Relaxed structures from a DFT study of Ti on Si's site at the Si core of the basal 30° Shockley partial in SiC (P63mc)

They can include metastable forms and reference structures, such as a clean host or a free molecule. Learned potentials proposed many of the starting structures, and made any amorphous part.

The defect in the dipole's cell (C448Si447Ti, charge -1, net moment 1 μB), relaxed in r2SCAN:
896
Lattice="19.1785 -20.1684 -0.681 18.2296 20.1684 0.7312 0 0 12.3107" pbc="T T T"
Si 11.867 0.265 0.046
Si 20.799 -2.197 0.138
C 15.39 -0.33 0.086
C 17.271 -17.957 0.193
Si 20.835 -17.332 0.196
C 20.887 -15.441 0.25
C 20.89 -5.354 0.244
Si 19.101 -4.727 0.23
C 19.034 -2.833 0.163
C 24.439 -2.807 0.175
Si 15.487 -2.219 0.193
Si 26.241 -2.167 0.21
C 15.553 -15.435 0.285
Si 19.113 -14.809 0.26
C 19.141 -12.913 0.291
C 24.501 -12.926 0.316
Si 15.584 -12.289 0.324
Si 20.925 -12.288 0.292
C 15.592 -10.404 0.324
C 20.931 -10.398 0.303
Si 17.369 -9.772 0.302
Si 22.714 -9.76 0.325
C 17.36 -7.879 0.284
C 22.704 -7.862 0.32
Si 15.581 -7.261 0.298
Si 20.917 -7.242 0.285
C 15.559 -5.376 0.271
Si 13.78 -4.756 0.311
Si 24.478 -4.7 0.275
C 13.737 -2.863 0.275
Si 10.248 -2.318 0.336
C 13.806 -12.905 0.362
C 10.257 -10.392 0.425
C 26.288 -10.403 0.388
Si 12.036 -9.776 0.374
C 12.032 -7.893 0.355
Si 10.253 -7.287 0.416
Si 26.285 -7.216 0.403
C 10.248 -5.414 0.42
C 26.283 -5.319 0.378
Si 28.072 -9.768 0.456
C 28.07 -7.861 0.485
Si 8.479 -4.785 0.495
C 8.485 -2.906 0.535
C 31.689 -5.357 0.608
Si 29.912 -4.705 0.559
C 29.991 -2.811 0.644
Si 8.666 0.249 0.592
C 3.223 -2.845 0.667
Si 4.999 -2.221 0.651
Si 31.777 -2.197 0.711
C 5.074 -0.327 0.749
C 31.891 -0.299 0.845
Si 3.326 0.313 0.778
Si 35.424 0.32 0.841
Si 30.148 0.338 0.913
C 3.426 2.203 0.875
Si 7.05 2.789 0.939
C 8.847 2.115 0.99
C 30.205 2.24 1.024
Si 33.739 2.844 0.962
C 7.09 4.686 0.997
Si 5.303 5.34 0.966
Si 7.111 7.863 1.043
Si 28.479 2.963 1.133
Si 10.697 5.298 1.124
Si 32.017 5.372 1.067
C 10.69 7.212 1.126
C 28.491 4.823 1.157
Si 26.71 5.417 1.233
C 26.709 7.296 1.227
Si 12.473 7.852 1.209
Si 28.488 7.902 1.168
C 12.468 9.75 1.22
Si 24.927 10.398 1.225
C 24.93 12.28 1.222
C 24.998 2.244 1.301
C 12.496 4.684 1.259
C 23.182 4.751 1.316
Si 16.076 5.349 1.327
Si 21.405 5.371 1.338
C 16.052 7.245 1.284
C 21.384 7.264 1.307
Si 17.828 7.875 1.304
Si 23.155 7.895 1.281
C 17.82 9.764 1.293
C 23.15 9.776 1.264
Si 14.251 10.388 1.264
Si 19.598 10.398 1.292
C 14.26 12.287 1.286
C 19.607 12.292 1.3
Si 12.479 12.919 1.254
Si 17.831 12.914 1.31
Si 23.16 12.908 1.269
C 17.859 14.804 1.343
C 23.176 14.791 1.301
Si 16.087 15.437 1.344
Si 21.413 15.431 1.338
Si 25.076 0.338 1.412
C 14.337 2.19 1.421
C 19.7 2.218 1.424
Si 12.522 2.786 1.354
Si 17.915 2.837 1.424
Si 23.223 2.86 1.362
C 17.863 4.727 1.356
C 16.142 17.333 1.407
Si 17.928 17.963 1.421
C 23.34 -0.3 1.513
Si 19.801 0.322 1.531
C 18.007 19.859 1.498
C 18.052 -0.32 1.573
Si 14.449 0.298 1.599
C 19.932 -17.959 1.722
Si 18.167 -17.329 1.74
C 16.384 -2.846 1.733
C 21.725 -2.822 1.692
Si 18.141 -2.209 1.687
Si 23.504 -2.186 1.68
C 12.659 -0.352 1.693
C 18.216 -15.439 1.794
Si 16.446 -14.806 1.823
Si 21.792 -14.814 1.798
C 21.818 -12.916 1.829
Si 18.251 -12.29 1.834
C 18.259 -10.402 1.84
Si 20.038 -9.767 1.839
C 14.693 -7.882 1.846
C 20.028 -7.872 1.825
Si 18.246 -7.252 1.816
C 18.22 -5.365 1.78
C 23.58 -5.336 1.82
Si 16.438 -4.739 1.792
Si 21.781 -4.717 1.774
Si 12.825 -2.234 1.806
C 16.471 -12.913 1.854
Si 12.924 -12.277 1.911
Si 23.606 -12.292 1.852
C 12.927 -10.399 1.905
C 23.609 -10.397 1.871
Si 14.702 -9.772 1.866
Si 25.393 -9.76 1.919
C 25.386 -7.854 1.929
Si 12.913 -7.267 1.882
Si 23.597 -7.229 1.864
C 12.892 -5.38 1.866
Si 11.112 -4.759 1.943
Si 27.194 -4.657 1.918
C 27.214 -2.726 1.851
Si 9.364 -9.776 1.972
C 9.362 -7.899 1.96
Si 7.59 -7.277 2.021
Si 28.968 -7.224 2.041
C 7.598 -5.401 2.044
C 11.064 -2.832 1.95
C 28.982 -5.321 2.063
Si 5.84 -4.75 2.105
Si 7.665 -2.259 2.117
Si 32.591 -4.724 2.17
C 5.877 -2.856 2.164
C 32.654 -2.828 2.245
Si 2.351 -2.208 2.218
Si 29.062 -2.167 2.16
C 7.826 -0.367 2.195
Si 34.443 -2.202 2.277
C 2.422 -0.313 2.295
Si 0.669 0.319 2.318
Si 6.025 0.288 2.278
Si 27.633 0.542 2.337
C 34.528 -0.306 2.371
Si 32.767 0.328 2.407
C 6.125 2.175 2.446
Si 4.343 2.821 2.431
C 29.276 -0.295 2.458
C 32.848 2.219 2.497
C 4.394 4.714 2.489
Si 9.78 2.728 2.62
Si 31.092 2.858 2.565
C 9.79 4.646 2.627
C 31.126 4.749 2.612
Si 8 5.311 2.561
C 8.008 7.222 2.587
C 27.619 2.364 2.696
Si 29.37 5.415 2.688
C 29.377 7.294 2.699
Si 9.793 7.851 2.656
C 9.789 9.754 2.684
Si 11.571 10.392 2.75
Si 25.85 2.911 2.812
C 25.827 4.789 2.789
Si 13.394 5.329 2.8
Si 24.055 5.394 2.838
C 13.375 7.23 2.763
C 18.721 7.255 2.849
C 24.043 7.281 2.817
Si 15.154 7.865 2.812
Si 20.494 7.883 2.844
Si 25.818 7.902 2.772
C 15.146 9.758 2.809
C 20.487 9.77 2.829
C 25.816 9.777 2.756
Si 16.927 10.394 2.83
Si 22.263 10.402 2.808
C 11.574 12.298 2.778
C 16.937 12.29 2.845
C 22.27 12.29 2.81
Si 15.157 12.914 2.835
Si 20.498 12.914 2.839
C 11.605 2.136 2.896
C 22.353 2.229 2.92
Si 15.236 2.824 2.948
Si 20.575 2.847 2.946
C 15.189 4.713 2.867
C 20.526 4.737 2.889
Si 18.745 5.36 2.887
C 15.188 14.805 2.869
C 20.521 14.801 2.872
Si 18.754 15.435 2.891
C 18.802 17.329 2.949
C 26.048 -0.25 2.974
Si 22.445 0.332 3.035
C 17.032 2.207 2.972
C 15.397 -0.334 3.13
C 20.694 -0.31 3.086
Si 17.144 0.311 3.086
C 19.043 -2.833 3.237
Si 20.812 -2.199 3.21
C 17.272 -17.956 3.27
Si 20.836 -17.332 3.272
C 20.888 -15.442 3.327
Si 19.113 -14.809 3.337
C 15.559 -5.377 3.345
C 20.891 -5.353 3.32
Si 19.102 -4.728 3.307
C 13.736 -2.867 3.332
C 24.445 -2.787 3.259
Si 15.484 -2.222 3.257
Si 26.237 -2.118 3.294
Si 11.789 0.255 3.294
C 15.553 -15.434 3.362
C 13.806 -12.904 3.439
C 19.141 -12.914 3.368
C 24.499 -12.923 3.393
Si 15.585 -12.289 3.4
Si 20.925 -12.289 3.369
C 15.592 -10.404 3.399
C 20.931 -10.399 3.381
Si 12.037 -9.776 3.45
Si 17.368 -9.772 3.379
Si 22.713 -9.762 3.403
C 12.033 -7.893 3.432
C 17.36 -7.88 3.36
C 22.703 -7.863 3.397
Si 15.581 -7.262 3.375
Si 20.917 -7.243 3.362
C 26.283 -5.301 3.446
Si 13.78 -4.758 3.383
Si 24.479 -4.689 3.357
C 10.257 -10.39 3.502
C 26.289 -10.404 3.466
Si 28.071 -9.766 3.533
Si 10.253 -7.288 3.484
Si 26.284 -7.209 3.477
C 10.247 -5.417 3.491
C 28.068 -7.855 3.562
Si 8.476 -4.791 3.584
Si 29.897 -4.699 3.638
C 8.473 -2.917 3.646
Si 10.227 -2.317 3.597
C 31.679 -5.351 3.684
C 3.224 -2.844 3.739
C 29.945 -2.804 3.711
Si 5.001 -2.221 3.72
Si 31.756 -2.19 3.786
C 5.084 -0.326 3.793
Si 3.33 0.313 3.836
Si 8.593 0.263 3.841
C 31.865 -0.294 3.938
Si 35.426 0.321 3.919
C 3.428 2.203 3.949
Si 30.102 0.348 4.008
Si 7.036 2.804 4.024
Si 33.74 2.845 4.039
Si 5.299 5.345 4.044
C 8.811 2.139 4.086
C 30.205 2.239 4.107
C 7.082 4.696 4.077
Si 32.018 5.373 4.144
Si 7.111 7.862 4.121
C 10.216 -0.507 4.159
Si 28.472 2.924 4.221
C 28.486 4.802 4.237
Si 10.699 5.298 4.198
C 10.691 7.212 4.203
Si 28.487 7.905 4.246
C 12.502 4.688 4.33
Si 26.712 5.415 4.31
C 26.71 7.296 4.303
Si 12.473 7.853 4.286
C 12.466 9.753 4.298
C 23.15 9.777 4.341
Si 14.25 10.39 4.342
Si 24.927 10.399 4.302
C 24.93 12.281 4.298
Si 12.474 12.924 4.332
Si 23.16 12.908 4.344
C 24.994 2.264 4.375
Si 12.536 2.797 4.425
Si 23.22 2.865 4.437
C 17.862 4.726 4.434
C 23.18 4.755 4.392
Si 16.075 5.348 4.405
Si 21.403 5.373 4.415
C 16.052 7.245 4.362
C 21.383 7.266 4.384
Si 17.828 7.875 4.381
Si 23.154 7.896 4.358
C 17.819 9.765 4.371
Si 19.598 10.398 4.369
C 14.257 12.29 4.364
C 19.607 12.292 4.378
Si 17.831 12.914 4.388
C 17.86 14.803 4.421
C 23.177 14.792 4.374
Si 16.088 15.437 4.422
Si 21.413 15.431 4.413
Si 25.109 0.37 4.482
C 14.354 2.191 4.493
C 19.697 2.217 4.5
Si 17.912 2.835 4.501
C 16.147 17.332 4.485
Si 17.93 17.964 4.499
C 18.033 -0.319 4.65
C 23.356 -0.287 4.576
Si 19.79 0.32 4.607
C 18.008 19.859 4.578
C 12.844 -0.366 4.75
Si 14.534 0.297 4.661
C 19.935 -17.96 4.799
Si 18.168 -17.33 4.818
C 16.373 -2.843 4.807
C 21.726 -2.818 4.766
Si 18.134 -2.209 4.759
Si 23.504 -2.174 4.76
C 18.216 -15.44 4.872
Si 16.446 -14.806 4.901
Si 21.789 -14.81 4.877
C 16.47 -12.912 4.932
C 21.817 -12.913 4.907
Si 18.251 -12.29 4.912
Si 23.606 -12.292 4.931
C 18.258 -10.402 4.917
C 23.61 -10.396 4.949
Si 14.707 -9.778 4.943
Si 20.038 -9.767 4.916
C 14.704 -7.894 4.924
C 20.026 -7.872 4.902
Si 18.244 -7.252 4.893
Si 23.597 -7.226 4.94
C 12.925 -5.419 4.943
C 18.217 -5.365 4.856
C 23.579 -5.333 4.894
Si 16.433 -4.738 4.869
Si 21.781 -4.714 4.851
C 27.193 -2.724 4.901
Si 12.87 -2.261 4.88
Si 12.924 -12.276 4.988
C 12.928 -10.397 4.982
Si 25.394 -9.757 4.995
C 9.365 -7.891 5.039
C 25.387 -7.848 5.004
Si 12.93 -7.287 4.96
Si 11.153 -4.838 5.017
Si 27.185 -4.65 4.996
C 11.164 -3.009 5.02
Si 9.366 -9.772 5.051
Si 7.589 -7.279 5.1
Si 28.965 -7.22 5.121
C 7.591 -5.406 5.125
C 28.975 -5.318 5.142
Si 5.83 -4.756 5.184
Si 32.589 -4.723 5.245
C 5.844 -2.87 5.244
Si 7.602 -2.251 5.199
Si 29.024 -2.152 5.24
C 32.654 -2.829 5.31
Si 2.358 -2.208 5.296
Si 34.443 -2.202 5.348
C 7.614 -0.357 5.296
C 2.441 -0.313 5.372
C 34.532 -0.306 5.444
Si 0.677 0.318 5.396
Si 5.929 0.304 5.369
C 29.165 -0.263 5.518
Si 32.775 0.33 5.476
C 6.101 2.189 5.526
Si 4.333 2.833 5.511
C 32.85 2.221 5.573
Si 31.095 2.861 5.639
C 4.388 4.721 5.567
Si 8.002 5.312 5.638
Si 9.799 2.741 5.688
C 9.796 4.653 5.704
C 31.127 4.751 5.688
C 8.008 7.223 5.665
Si 9.793 7.851 5.734
C 27.588 2.377 5.769
Si 29.371 5.419 5.758
C 13.374 7.228 5.841
C 29.377 7.297 5.773
Si 25.818 7.903 5.849
C 9.788 9.756 5.762
C 25.817 9.779 5.833
Si 11.57 10.395 5.827
C 10.243 -0.516 5.899
Si 25.832 2.936 5.885
C 15.188 4.713 5.948
C 25.822 4.806 5.866
Si 13.392 5.326 5.881
Si 24.05 5.402 5.916
C 18.721 7.256 5.926
C 24.041 7.287 5.894
Si 15.154 7.865 5.889
Si 20.494 7.885 5.921
C 15.145 9.758 5.886
C 20.487 9.771 5.906
Si 16.927 10.394 5.907
Si 22.264 10.402 5.885
C 11.571 12.301 5.856
C 16.936 12.29 5.922
C 22.271 12.292 5.888
Si 15.156 12.915 5.912
Si 20.499 12.915 5.917
C 15.186 14.806 5.945
C 20.523 14.802 5.949
C 25.942 -0.275 6.028
C 11.636 2.154 5.956
C 22.35 2.234 5.995
Si 15.233 2.823 6.029
Si 20.573 2.848 6.022
C 20.524 4.738 5.966
Si 18.744 5.361 5.964
Si 18.755 15.436 5.968
C 18.805 17.331 6.027
Si 22.445 0.337 6.103
Si 27.587 0.554 6.131
C 17.031 2.207 6.054
C 15.39 -0.33 6.241
C 20.693 -0.309 6.154
Si 11.867 0.265 6.202
Si 17.141 0.311 6.183
C 17.271 -17.957 6.348
C 19.034 -2.833 6.305
C 24.425 -2.796 6.339
Si 15.486 -2.219 6.347
Si 20.798 -2.198 6.278
Si 20.835 -17.331 6.352
C 15.552 -15.435 6.44
C 20.887 -15.441 6.405
Si 19.113 -14.809 6.416
C 19.141 -12.913 6.446
Si 20.925 -12.288 6.448
C 17.36 -7.879 6.439
Si 20.917 -7.242 6.439
C 15.559 -5.376 6.426
C 20.89 -5.354 6.394
Si 19.101 -4.728 6.381
Si 24.471 -4.691 6.437
C 13.737 -2.863 6.43
Si 26.213 -2.131 6.37
C 13.805 -12.904 6.517
C 24.502 -12.925 6.471
Si 15.584 -12.289 6.479
C 15.592 -10.404 6.48
C 20.931 -10.398 6.459
C 26.288 -10.401 6.544
Si 12.037 -9.776 6.529
Si 17.369 -9.772 6.457
Si 22.713 -9.76 6.48
C 12.033 -7.893 6.511
C 22.703 -7.863 6.473
Si 15.581 -7.261 6.453
C 26.274 -5.301 6.52
Si 13.78 -4.756 6.466
Si 10.248 -2.318 6.492
C 10.257 -10.391 6.58
Si 28.071 -9.763 6.611
C 28.067 -7.853 6.64
Si 10.253 -7.287 6.572
Si 26.282 -7.204 6.554
C 10.248 -5.414 6.576
Si 8.479 -4.785 6.651
Si 29.901 -4.693 6.712
C 8.486 -2.906 6.691
Si 8.666 0.249 6.747
C 31.681 -5.352 6.76
C 3.223 -2.845 6.823
C 29.973 -2.799 6.765
Si 5 -2.221 6.807
Si 31.769 -2.193 6.851
C 5.074 -0.327 6.905
Si 3.326 0.313 6.934
C 31.884 -0.296 6.997
Si 35.423 0.321 6.996
C 3.426 2.203 7.03
Si 30.139 0.341 7.071
C 8.847 2.115 7.145
Si 7.05 2.789 7.094
Si 33.739 2.844 7.117
Si 5.303 5.34 7.121
C 30.202 2.242 7.177
C 7.09 4.686 7.153
Si 32.016 5.372 7.223
Si 7.112 7.864 7.199
Si 28.478 2.971 7.29
C 28.49 4.83 7.311
Si 10.697 5.298 7.279
C 10.69 7.212 7.282
Si 28.487 7.902 7.324
C 24.98 2.282 7.441
C 12.496 4.684 7.414
Si 26.709 5.419 7.389
C 16.052 7.246 7.439
C 26.708 7.298 7.382
Si 12.473 7.854 7.363
Si 23.153 7.896 7.436
C 12.466 9.753 7.374
C 17.82 9.765 7.448
C 23.15 9.777 7.419
Si 14.25 10.39 7.419
Si 19.598 10.399 7.447
Si 24.927 10.398 7.381
C 14.257 12.29 7.441
C 24.93 12.28 7.377
Si 12.475 12.924 7.41
Si 23.16 12.908 7.424
Si 12.523 2.786 7.509
Si 23.214 2.875 7.513
C 17.863 4.727 7.511
C 23.175 4.762 7.47
Si 16.076 5.349 7.482
Si 21.4 5.376 7.493
C 21.382 7.268 7.462
Si 17.828 7.876 7.459
C 19.607 12.292 7.455
Si 17.831 12.915 7.465
C 17.858 14.804 7.497
C 23.176 14.791 7.456
Si 16.086 15.438 7.499
Si 21.413 15.431 7.494
Si 25.05 0.383 7.56
C 14.338 2.19 7.577
C 19.701 2.217 7.578
Si 17.915 2.837 7.579
C 16.141 17.333 7.56
Si 17.927 17.964 7.576
C 18.052 -0.321 7.726
C 23.321 -0.289 7.661
Si 19.801 0.32 7.684
C 18.006 19.859 7.653
C 21.691 -2.818 7.829
Si 18.143 -2.21 7.837
Si 23.467 -2.182 7.837
C 12.66 -0.352 7.849
Si 14.45 0.298 7.754
C 19.932 -17.959 7.877
Si 18.166 -17.329 7.896
C 18.216 -15.439 7.949
C 18.221 -5.364 7.934
Si 16.439 -4.739 7.946
Si 21.777 -4.71 7.926
C 16.386 -2.846 7.885
C 27.287 -2.749 7.884
Si 16.445 -14.806 7.979
Si 21.792 -14.814 7.954
C 16.471 -12.913 8.009
C 21.819 -12.915 7.985
Si 18.251 -12.289 7.99
Si 23.607 -12.29 8.007
C 18.259 -10.401 7.995
C 23.61 -10.394 8.026
Si 14.702 -9.772 8.021
Si 20.038 -9.766 7.994
C 14.693 -7.881 8.001
C 20.029 -7.871 7.98
Si 12.913 -7.267 8.037
Si 18.247 -7.251 7.971
Si 23.596 -7.226 8.016
C 12.892 -5.38 8.021
C 23.574 -5.341 7.969
Si 12.826 -2.234 7.962
Si 12.923 -12.277 8.067
C 12.927 -10.398 8.06
Si 9.365 -9.776 8.128
Si 25.395 -9.752 8.074
C 9.363 -7.899 8.116
C 25.388 -7.842 8.084
Si 11.113 -4.759 8.098
Si 27.2 -4.63 8.053
C 11.065 -2.832 8.106
Si 7.59 -7.277 8.176
Si 28.968 -7.218 8.198
C 7.598 -5.401 8.2
C 28.986 -5.32 8.219
Si 5.84 -4.75 8.261
Si 32.588 -4.724 8.322
C 5.877 -2.856 8.319
Si 7.665 -2.259 8.273
Si 29.07 -2.163 8.307
C 32.647 -2.827 8.391
Si 2.35 -2.208 8.373
Si 34.439 -2.202 8.427
C 7.826 -0.367 8.351
Si 6.025 0.288 8.433
C 2.422 -0.313 8.45
C 34.526 -0.306 8.524
Si 0.668 0.319 8.474
Si 27.617 0.549 8.485
C 29.269 -0.29 8.616
Si 32.764 0.327 8.561
C 6.125 2.176 8.601
Si 4.343 2.821 8.586
C 4.394 4.714 8.644
C 32.846 2.219 8.652
Si 31.09 2.857 8.72
Si 8 5.312 8.716
C 8.008 7.223 8.742
C 27.621 2.375 8.848
Si 9.78 2.728 8.775
C 9.79 4.646 8.782
C 31.125 4.749 8.767
Si 29.369 5.415 8.844
Si 9.792 7.853 8.811
C 9.788 9.757 8.839
C 25.825 4.791 8.945
C 13.376 7.23 8.917
C 29.377 7.295 8.855
Si 25.818 7.902 8.928
C 25.816 9.777 8.911
Si 11.571 10.394 8.905
C 11.574 12.298 8.934
Si 25.845 2.909 8.965
C 15.189 4.713 9.022
C 20.524 4.738 9.045
Si 13.395 5.329 8.955
Si 18.744 5.361 9.043
Si 24.053 5.396 8.994
C 18.72 7.256 9.005
C 24.043 7.283 8.972
Si 15.155 7.866 8.967
Si 20.493 7.885 9
C 15.146 9.758 8.964
C 20.487 9.771 8.984
Si 16.927 10.394 8.985
Si 22.263 10.402 8.963
C 16.936 12.29 8.999
C 22.27 12.29 8.966
Si 15.157 12.915 8.989
Si 20.498 12.914 8.995
C 15.187 14.806 9.022
C 20.52 14.801 9.027
Si 18.753 15.435 9.046
C 25.997 -0.141 9.069
C 11.605 2.136 9.051
C 17.034 2.206 9.128
C 22.351 2.235 9.076
Si 15.238 2.824 9.104
Si 20.574 2.848 9.102
C 18.8 17.329 9.104
C 20.689 -0.309 9.242
Si 17.146 0.31 9.241
Si 22.439 0.336 9.189
C 15.399 -0.334 9.285
C 17.271 -17.957 9.425
Si 20.836 -17.332 9.428
C 19.036 -2.832 9.392
C 24.276 -2.817 9.397
Si 15.488 -2.222 9.412
Si 20.803 -2.199 9.365
Si 11.79 0.255 9.45
C 15.553 -15.435 9.517
C 20.888 -15.442 9.483
Si 19.113 -14.809 9.493
C 19.141 -12.913 9.524
C 24.5 -12.922 9.549
Si 20.925 -12.288 9.525
C 20.931 -10.398 9.536
Si 17.369 -9.772 9.534
C 17.361 -7.879 9.515
Si 15.582 -7.261 9.53
Si 20.918 -7.24 9.517
C 15.56 -5.376 9.5
C 20.892 -5.35 9.475
Si 13.781 -4.758 9.538
Si 19.102 -4.726 9.462
Si 24.455 -4.669 9.508
C 13.738 -2.867 9.487
Ti 26.249 -2.15 9.523
C 13.806 -12.905 9.595
Si 15.585 -12.289 9.555
C 15.592 -10.404 9.554
C 26.288 -10.402 9.621
Si 12.036 -9.776 9.605
Si 22.713 -9.76 9.558
C 12.033 -7.893 9.588
C 22.703 -7.862 9.552
Si 10.253 -7.288 9.64
Si 26.285 -7.188 9.632
C 10.247 -5.417 9.646
C 26.287 -5.266 9.605
C 10.256 -10.39 9.658
Si 28.07 -9.762 9.688
C 28.068 -7.852 9.717
Si 8.476 -4.791 9.739
C 31.685 -5.355 9.839
Si 29.903 -4.704 9.794
C 8.473 -2.917 9.801
Si 10.227 -2.316 9.752
C 3.223 -2.844 9.894
C 29.962 -2.809 9.866
Si 5.001 -2.221 9.876
Si 31.76 -2.192 9.939
C 5.084 -0.326 9.948
Si 3.33 0.313 9.991
Si 8.593 0.263 9.997
C 31.866 -0.296 10.092
Si 35.425 0.32 10.074
C 3.428 2.203 10.105
Si 30.102 0.344 10.164
C 8.811 2.139 10.241
Si 7.036 2.804 10.179
Si 33.739 2.844 10.194
C 7.082 4.696 10.232
Si 5.299 5.345 10.199
C 10.216 -0.507 10.315
C 30.205 2.237 10.263
Si 32.017 5.372 10.3
Si 7.111 7.864 10.276
Si 28.473 2.923 10.374
C 28.486 4.802 10.395
Si 10.699 5.298 10.353
C 10.691 7.212 10.358
Si 12.474 7.852 10.44
Si 28.487 7.904 10.402
C 24.989 2.269 10.54
C 12.502 4.688 10.486
C 23.179 4.757 10.548
Si 26.711 5.411 10.466
C 16.052 7.244 10.517
C 21.383 7.266 10.54
C 26.709 7.293 10.46
Si 17.828 7.875 10.537
Si 23.154 7.895 10.514
C 12.468 9.75 10.451
C 17.819 9.764 10.526
C 23.15 9.776 10.497
Si 14.251 10.389 10.497
Si 19.598 10.398 10.525
Si 24.927 10.399 10.458
C 14.26 12.288 10.518
C 19.607 12.292 10.533
C 24.93 12.281 10.454
Si 12.478 12.921 10.487
Si 17.831 12.914 10.543
Si 23.16 12.908 10.5
C 23.176 14.792 10.529
Si 25.101 0.367 10.617
C 14.355 2.191 10.649
Si 12.536 2.796 10.58
Si 23.22 2.866 10.595
C 17.862 4.725 10.59
Si 16.075 5.348 10.561
Si 21.403 5.373 10.571
C 17.859 14.804 10.576
Si 16.087 15.437 10.577
Si 21.412 15.431 10.569
C 16.142 17.332 10.638
C 23.347 -0.284 10.735
C 19.699 2.217 10.657
Si 17.913 2.835 10.658
Si 17.927 17.963 10.654
C 18.007 19.859 10.732
C 18.035 -0.319 10.808
Si 14.534 0.297 10.817
Si 19.792 0.32 10.766
C 21.693 -2.816 10.94
Si 18.136 -2.209 10.919
Si 23.471 -2.179 10.908
C 12.845 -0.366 10.905
C 19.935 -17.96 10.954
Si 18.167 -17.33 10.973
C 18.216 -15.44 11.027
Si 21.789 -14.81 11.032
Si 18.245 -7.251 11.049
C 18.218 -5.363 11.013
Si 16.434 -4.737 11.025
Si 21.778 -4.71 11.009
C 16.375 -2.842 10.965
Si 12.871 -2.261 11.036
Si 16.446 -14.807 11.056
C 16.47 -12.912 11.087
C 21.817 -12.913 11.063
Si 12.924 -12.276 11.144
Si 18.251 -12.289 11.067
Si 23.606 -12.291 11.086
C 12.928 -10.397 11.138
C 18.259 -10.401 11.073
C 23.61 -10.395 11.104
Si 14.707 -9.778 11.099
Si 20.038 -9.766 11.072
Si 25.394 -9.754 11.149
C 14.704 -7.894 11.079
C 20.028 -7.871 11.058
Si 12.93 -7.287 11.115
Si 23.596 -7.226 11.095
C 12.926 -5.419 11.099
C 23.576 -5.338 11.052
Si 9.366 -9.773 11.206
C 9.365 -7.892 11.194
C 25.388 -7.844 11.158
Si 11.153 -4.838 11.172
Si 27.227 -4.674 11.182
C 11.165 -3.009 11.175
C 27.343 -2.825 11.217
Si 7.589 -7.279 11.255
Si 28.977 -7.234 11.276
C 7.59 -5.406 11.28
C 29.003 -5.349 11.301
Si 5.83 -4.756 11.339
Si 32.592 -4.726 11.4
C 5.844 -2.87 11.399
Si 7.602 -2.251 11.354
Si 29.07 -2.178 11.429
C 32.653 -2.831 11.471
Si 2.357 -2.208 11.451
Si 34.442 -2.203 11.505
C 7.614 -0.357 11.451
C 2.44 -0.313 11.527
Si 5.929 0.304 11.525
C 34.533 -0.307 11.6
Si 0.677 0.318 11.551
Si 32.776 0.328 11.63
C 29.18 -0.275 11.682
C 6.101 2.189 11.681
C 32.85 2.219 11.729
Si 4.333 2.833 11.666
C 4.388 4.721 11.722
Si 9.799 2.741 11.843
Si 31.095 2.859 11.793
C 31.127 4.75 11.844
Si 8.002 5.312 11.793
C 8.008 7.223 11.82
C 27.592 2.363 11.924
C 9.796 4.653 11.859
Si 29.371 5.417 11.913
C 29.378 7.295 11.929
Si 9.793 7.851 11.888
C 9.789 9.755 11.916
Si 25.836 2.923 12.044
C 25.823 4.796 12.026
Si 13.392 5.326 12.036
C 13.374 7.228 11.996
C 24.042 7.284 12.05
Si 15.154 7.864 12.045
Si 25.818 7.902 12.005
C 15.146 9.757 12.042
C 25.817 9.778 11.989
Si 11.574 10.389 11.982
Si 22.264 10.402 12.041
C 11.58 12.29 12.011
C 22.271 12.292 12.043
C 10.243 -0.515 12.054
C 11.636 2.154 12.111
C 15.188 4.713 12.103
C 20.526 4.737 12.122
Si 18.745 5.36 12.12
Si 24.052 5.397 12.071
C 18.721 7.255 12.082
Si 20.494 7.884 12.077
C 20.487 9.77 12.062
Si 16.927 10.393 12.063
C 16.937 12.289 12.077
Si 15.158 12.913 12.067
Si 20.498 12.915 12.072
C 15.189 14.804 12.101
C 20.522 14.802 12.104
Si 18.754 15.436 12.124
C 25.957 -0.308 12.165
C 17.031 2.207 12.21
C 22.353 2.231 12.156
Si 15.234 2.823 12.185
Si 20.575 2.847 12.18
C 18.804 17.331 12.182
C 20.697 -0.308 12.319
Si 17.142 0.311 12.34
Si 22.451 0.334 12.259
Si 27.595 0.537 12.281
